Relaxed structures: Im-3m Cs(110) on Cmcm Fe3Al2Si4(010)

4 cells of Cs(110) on 3 of Fe3Al2Si4(010), with [1-11] along [10-1]; the film is strained by +1.8% and −1.0% in the plane and −0.4% along its normal. The learned potential PET-MAD placed the film on the substrate, for up to three pairs of terminations. DFT then relaxed up to 6 Å on each side of the interface, with the rest of the substrate held and the rest of the film rigid, and the same atoms of each slab alone.

The interface (Al24Cs12Fe36Si48), relaxed in r2SCAN+rVV10:
120
Lattice="3.6206 9.9613 0 -10.862 0 0 0 0 35.84" pbc="T T F"
Al -9.055 1.146 6.691
Al -5.435 1.146 6.691
Al -1.814 1.146 6.691
Al -9.059 3.837 6.693
Al -5.438 3.837 6.693
Al -1.817 3.837 6.693
Fe -7.242 2.492 7.726
Fe -3.622 2.492 7.726
Fe -0.001 2.492 7.726
Fe -5.434 6.177 7.745
Fe -1.813 6.177 7.745
Fe 1.807 6.177 7.745
Fe -5.433 8.769 7.739
Fe -1.812 8.769 7.739
Fe 1.808 8.769 7.739
Si -7.242 0.133 8.036
Si -3.622 0.133 8.036
Si -0.001 0.133 8.036
Si -7.244 4.85 8.038
Si -3.624 4.85 8.038
Si -0.003 4.85 8.038
Si -7.242 7.472 8.511
Si -3.621 7.472 8.511
Si -0.001 7.472 8.511
Si -9.052 2.491 9.072
Si -5.432 2.491 9.072
Si -1.811 2.491 9.072
Si -5.432 5.134 9.738
Si -1.811 5.134 9.738
Si 1.81 5.134 9.738
Si -5.432 9.807 9.736
Si -1.811 9.807 9.736
Si 1.809 9.807 9.736
Fe -7.243 1.243 10.125
Fe -3.623 1.243 10.125
Fe -0.002 1.243 10.125
Fe -7.242 3.739 10.126
Fe -3.622 3.739 10.126
Fe -0.001 3.739 10.126
Fe -5.431 7.474 10.143
Fe -1.811 7.474 10.143
Fe 1.81 7.474 10.143
Al -7.242 6.086 11.204
Al -3.621 6.086 11.204
Al 0 6.086 11.204
Al -7.242 8.861 11.205
Al -3.621 8.861 11.205
Al -0.001 8.861 11.205
Si -9.054 2.491 11.388
Si -5.433 2.491 11.388
Si -1.812 2.491 11.388
Si -5.431 7.471 12.457
Si -1.81 7.471 12.457
Si 1.81 7.471 12.457
Al -7.248 1.077 12.627
Al -3.626 1.075 12.636
Al 0.007 1.079 12.625
Al -7.24 3.908 12.631
Al -3.624 3.899 12.622
Al -0.003 3.906 12.633
Fe -9.036 2.498 13.729
Fe -5.447 2.488 13.731
Fe -1.812 2.487 13.725
Fe -7.235 6.226 13.736
Fe -3.621 6.237 13.73
Fe -0.01 6.225 13.745
Fe -7.235 8.71 13.742
Fe -3.631 8.722 13.743
Fe 0 8.711 13.735
Si -5.445 0.145 14.142
Si -1.8 0.144 14.133
Si -9.053 4.837 14.14
Si -5.418 4.826 14.139
Si -1.825 4.82 14.143
Si -9.053 0.172 14.161
Si -5.427 7.48 14.821
Si -1.822 7.466 14.822
Si 1.813 7.464 14.824
Si 0.003 2.461 15.135
Si -7.244 2.452 15.219
Si -3.624 2.495 15.167
Si -7.217 5.12 15.804
Si -0.032 5.117 15.822
Si -3.62 5.171 15.829
Si -7.222 9.784 15.84
Si 0.004 9.819 15.795
Si -3.647 9.809 15.853
Fe -1.776 1.224 16.149
Fe -7.227 7.453 16.124
Fe -3.63 7.48 16.122
Fe -0.01 7.467 16.124
Fe -9.076 1.244 16.203
Fe -5.441 1.226 16.154
Fe -5.383 3.743 16.162
Fe -1.865 3.733 16.174
Fe -9.052 3.754 16.161
Al -5.449 6.085 17.343
Al 1.808 6.077 17.275
Al -1.786 8.848 17.292
Al 1.793 8.854 17.306
Al -1.794 6.034 17.412
Si -3.605 1.851 17.526
Si -0.027 2.968 17.47
Si -7.199 3.112 17.548
Al -5.447 8.923 17.456
Si -7.291 7.42 18.589
Si -3.599 7.482 18.561
Si 0.018 7.495 18.603
Cs -3.935 4.3 20.121
Cs -6.345 0.69 20.154
Cs -0.886 0.698 20.158
Cs 1.626 4.535 20.394
Cs -7.096 3.246 24.684
Cs -1.665 3.246 24.684
Cs -5.285 8.227 24.684
Cs 0.146 8.227 24.684
Cs -5.284 0.755 29.015
Cs 0.147 0.755 29.015
Cs -3.474 5.735 29.015
Cs 1.957 5.735 29.015

The strained slab of Im-3m Cs(110) alone (Cs12), relaxed in r2SCAN+rVV10:
12
Lattice="3.6206 9.9613 0 -10.862 0 0 0 0 22.4" pbc="T T F"
Cs -5.22 0.805 6.848
Cs 0.187 0.812 6.846
Cs -3.407 5.795 6.846
Cs 2.053 5.782 6.874
Cs -7.076 3.331 11.223
Cs -1.645 3.331 11.223
Cs -5.265 8.312 11.223
Cs 0.166 8.312 11.223
Cs -5.264 0.84 15.554
Cs 0.167 0.84 15.554
Cs -3.454 5.82 15.554
Cs 1.977 5.82 15.554

The interface (Al24Cs12Fe36Si48), relaxed in r2SCAN+rVV10:
120
Lattice="3.6206 9.9613 0 -10.862 0 0 0 0 35.84" pbc="T T F"
Si -7.242 7.465 6.799
Si -3.621 7.465 6.799
Si 0 7.465 6.799
Al -9.053 1.132 6.946
Al -5.433 1.132 6.946
Al -1.812 1.132 6.946
Al -9.057 3.851 6.945
Al -5.436 3.851 6.945
Al -1.816 3.851 6.945
Fe -7.241 2.492 7.984
Fe -3.62 2.492 7.984
Fe 0.001 2.492 7.984
Fe -5.436 6.24 8.021
Fe -1.815 6.24 8.021
Fe 1.806 6.24 8.021
Fe -5.434 8.706 8.016
Fe -1.813 8.706 8.016
Fe 1.807 8.706 8.016
Si -7.242 0.136 8.313
Si -3.622 0.136 8.313
Si -0.001 0.136 8.313
Si -7.244 4.848 8.314
Si -3.623 4.848 8.314
Si -0.002 4.848 8.314
Si -7.242 7.475 9.117
Si -3.621 7.475 9.117
Si 0 7.475 9.117
Si -9.052 2.491 9.344
Si -5.431 2.491 9.344
Si -1.81 2.491 9.344
Si -5.432 5.119 10.033
Si -1.811 5.119 10.033
Si 1.809 5.119 10.033
Si -5.432 9.823 10.032
Si -1.811 9.823 10.032
Si 1.809 9.823 10.032
Fe -7.242 1.246 10.402
Fe -3.622 1.246 10.402
Fe -0.001 1.246 10.402
Fe -7.242 3.737 10.403
Fe -3.621 3.737 10.403
Fe -0.001 3.737 10.403
Fe -5.431 7.473 10.448
Fe -1.81 7.473 10.448
Fe 1.81 7.473 10.448
Al -7.242 6.062 11.524
Al -3.621 6.062 11.524
Al 0 6.062 11.524
Al -7.242 8.885 11.525
Al -3.622 8.885 11.525
Al -0.001 8.885 11.525
Si -9.053 2.492 11.67
Si -5.432 2.492 11.67
Si -1.812 2.492 11.67
Si -1.813 7.471 12.743
Si -5.434 7.475 12.764
Si 1.813 7.474 12.755
Al -7.252 1.093 12.938
Al -3.615 1.096 12.936
Al 0.001 1.1 12.931
Al -7.238 3.888 12.932
Al -3.632 3.888 12.932
Al 0.003 3.894 12.94
Fe -9.05 2.493 14.018
Fe -5.443 2.487 14.022
Fe -1.804 2.494 14.016
Fe -7.231 6.23 14.043
Fe -3.636 6.23 14.033
Fe 0.001 6.234 14.017
Fe -7.242 8.706 14.035
Fe -3.632 8.707 14.023
Fe 0.009 8.712 14.022
Si -9.065 0.149 14.44
Si -5.43 0.135 14.418
Si -1.801 0.156 14.44
Si -9.036 4.839 14.434
Si -1.827 4.842 14.424
Si -5.435 4.814 14.459
Si -5.44 7.444 15.139
Si -1.817 7.473 15.086
Si 1.823 7.487 15.115
Si -7.245 2.522 15.516
Si -3.622 2.51 15.458
Si 0 2.468 15.52
Si -0.001 5.1 16.07
Si -3.632 9.838 16.096
Si 0.015 9.835 16.115
Si -7.221 5.128 16.169
Si -3.648 5.136 16.154
Si -7.245 9.805 16.159
Fe -9.06 1.232 16.448
Fe -5.429 1.222 16.424
Fe -9.054 3.759 16.441
Fe -1.83 3.758 16.43
Fe -0.005 7.474 16.444
Fe -1.802 1.246 16.455
Fe -5.422 3.721 16.485
Fe -7.244 7.471 16.498
Fe -3.615 7.478 16.465
Al -1.775 6.12 17.417
Al 1.766 6.133 17.425
Al -1.818 8.823 17.407
Al -5.391 8.808 17.469
Al 1.779 8.842 17.525
Al -5.432 6.084 17.622
Si -3.61 2.179 17.831
Si -7.253 1.983 17.88
Si -0.024 3.114 17.892
Cs -10.679 0.474 20.229
Cs -8.039 4.465 20.294
Cs -2.95 4.558 20.328
Cs -5.202 0.508 20.526
Cs -7.526 1.938 24.709
Cs -2.095 1.938 24.709
Cs -5.716 6.918 24.709
Cs -0.285 6.918 24.709
Cs -3.904 4.427 29.04
Cs 1.527 4.427 29.04
Cs -2.094 9.408 29.04
Cs 3.337 9.408 29.04

The interface (Al24Cs12Fe36Si48), relaxed in r2SCAN+rVV10:
120
Lattice="3.6206 9.9613 0 -10.862 0 0 0 0 38.4" pbc="T T F"
Si -7.241 2.487 7.482
Si -3.62 2.487 7.482
Si 0.001 2.487 7.482
Al -9.054 1.029 8.608
Al -5.433 1.029 8.608
Al -1.813 1.029 8.608
Al -9.055 3.948 8.612
Al -5.434 3.948 8.612
Al -1.814 3.948 8.612
Si -7.242 7.466 8.64
Si -3.621 7.466 8.64
Si 0 7.466 8.64
Fe -7.245 2.491 9.818
Fe -3.624 2.491 9.818
Fe -0.003 2.491 9.818
Fe -5.434 6.251 9.862
Fe -1.814 6.251 9.862
Fe 1.807 6.251 9.862
Fe -5.433 8.695 9.858
Fe -1.812 8.695 9.858
Fe 1.809 8.695 9.858
Si -7.242 0.145 10.16
Si -3.622 0.145 10.16
Si -0.001 0.145 10.16
Si -7.245 4.836 10.162
Si -3.624 4.836 10.162
Si -0.003 4.836 10.162
Si -7.242 7.475 10.954
Si -3.621 7.475 10.954
Si 0 7.475 10.954
Si -9.054 2.492 11.127
Si -5.433 2.492 11.127
Si -1.812 2.492 11.127
Si -5.431 5.109 11.864
Si -1.811 5.109 11.864
Si 1.81 5.109 11.864
Si -5.431 9.831 11.865
Si -1.81 9.831 11.865
Si 1.81 9.831 11.865
Fe -7.242 1.252 12.239
Fe -3.622 1.252 12.239
Fe -0.001 1.252 12.239
Fe -7.242 3.729 12.239
Fe -3.621 3.729 12.239
Fe -0.001 3.729 12.239
Fe -5.431 7.472 12.282
Fe -1.81 7.472 12.282
Fe 1.811 7.472 12.282
Al -7.241 6.074 13.342
Al -3.621 6.074 13.342
Al 0 6.074 13.342
Al -7.241 8.868 13.342
Al -3.621 8.868 13.342
Al 0 8.868 13.342
Si -9.052 2.49 13.483
Si -5.431 2.49 13.483
Si -1.81 2.49 13.483
Si -5.432 7.471 14.576
Si -1.809 7.47 14.576
Si 1.811 7.471 14.587
Al -7.238 1.098 14.773
Al -3.62 1.099 14.772
Al -0.002 1.1 14.771
Al -7.241 3.881 14.771
Al -3.623 3.882 14.772
Al 0.003 3.88 14.771
Fe -7.245 6.226 15.847
Fe -3.62 6.229 15.839
Fe 0.003 6.235 15.84
Fe -7.243 8.705 15.84
Fe -3.621 8.71 15.838
Fe 0.004 8.714 15.847
Fe -9.05 2.49 15.851
Fe -5.43 2.489 15.854
Fe -1.812 2.488 15.851
Si -9.056 0.148 16.252
Si -5.424 0.153 16.263
Si -1.811 0.151 16.258
Si -9.05 4.827 16.259
Si -5.437 4.825 16.263
Si -1.805 4.83 16.252
Si -5.429 7.46 16.918
Si -1.811 7.479 16.918
Si 1.811 7.47 16.947
Si -7.248 2.496 17.532
Si -3.614 2.482 17.536
Si 0.001 2.489 17.505
Si -3.62 5.135 17.924
Si 0.007 5.171 17.941
Si -7.246 9.768 17.941
Si -3.62 9.8 17.924
Si -7.25 5.144 17.957
Si 0.009 9.796 17.958
Fe -9.066 1.169 18.245
Fe -1.792 3.807 18.244
Fe -7.225 7.459 18.241
Fe -3.62 7.468 18.232
Fe -0.015 7.481 18.242
Fe -5.435 1.188 18.257
Fe -1.787 1.174 18.256
Fe -9.073 3.804 18.257
Fe -5.429 3.789 18.257
Al -5.409 6.048 19.402
Al -1.829 6.106 19.357
Al 1.808 6.101 19.443
Al -5.412 8.83 19.357
Al 1.815 8.839 19.447
Al -1.83 8.89 19.405
Cs -7.75 2.418 21.232
Cs -3.105 2.539 21.22
Cs -0.452 7.385 22.49
Cs -6.788 7.514 22.489
Cs -4.903 4.684 26.534
Cs 0.528 4.684 26.534
Cs -3.093 9.665 26.534
Cs 2.338 9.665 26.534
Cs -8.523 2.192 30.865
Cs -3.092 2.192 30.865
Cs -6.712 7.173 30.865
Cs -1.281 7.173 30.865
